Relaxed crystal structures

Dy(OH)2Cl (P21/m), relaxed in rev-vdW-DF2:
{"group": "P2_1/m", "cell": {"a": 6.194, "b": 3.606, "c": 6.578, "beta": 106.52}, "sites": [["Dy", "2e", 0.2146, 0.25, 0.3867], ["O", "2e", 0.0483, 0.25, 0.662], ["O", "2e", 0.6036, 0.25, 0.4071], ["H", "2e", 0.1446, 0.25, 0.8087], ["H", "2e", 0.6242, 0.25, 0.2649], ["Cl", "2e", 0.732, 0.25, 0.9312]]}

Pd2OCl2 (I41/amd), relaxed in rev-vdW-DF2:
{"group": "I4_1/amd", "origin": 2, "cell": {"a": 6.391, "c": 9.791}, "sites": [["Pd", "8c", 0, 0, 0], ["O", "4a", 0, 0.75, 0.125], ["Cl", "8e", 0, 0.25, 0.1759]]}

RuOCl2 (Immm), relaxed in rev-vdW-DF2:
{"group": "Immm", "cell": {"a": 3.667, "b": 3.56, "c": 11.24}, "sites": [["Ru", "2a", 0, 0, 0], ["O", "2b", 0.5, 0, 0], ["Cl", "4j", 0, 0.5, 0.1431]]}

Sr2CuO2Cl2 (I4/mmm), relaxed in rev-vdW-DF2:
{"group": "I4/mmm", "cell": {"a": 3.961, "c": 15.653}, "sites": [["Sr", "4e", 0, 0, 0.3919], ["Cu", "2a", 0, 0, 0], ["O", "4c", 0, 0.5, 0], ["Cl", "4e", 0, 0, 0.1841]]}

K2OsO2Cl4 (I4/mmm), relaxed in rev-vdW-DF2:
{"group": "I4/mmm", "cell": {"a": 6.993, "c": 8.443}, "sites": [["K", "4d", 0, 0.5, 0.25], ["Os", "2a", 0, 0, 0], ["O", "4e", 0, 0, 0.2071], ["Cl", "8h", 0.2437, 0.2437, 0]]}
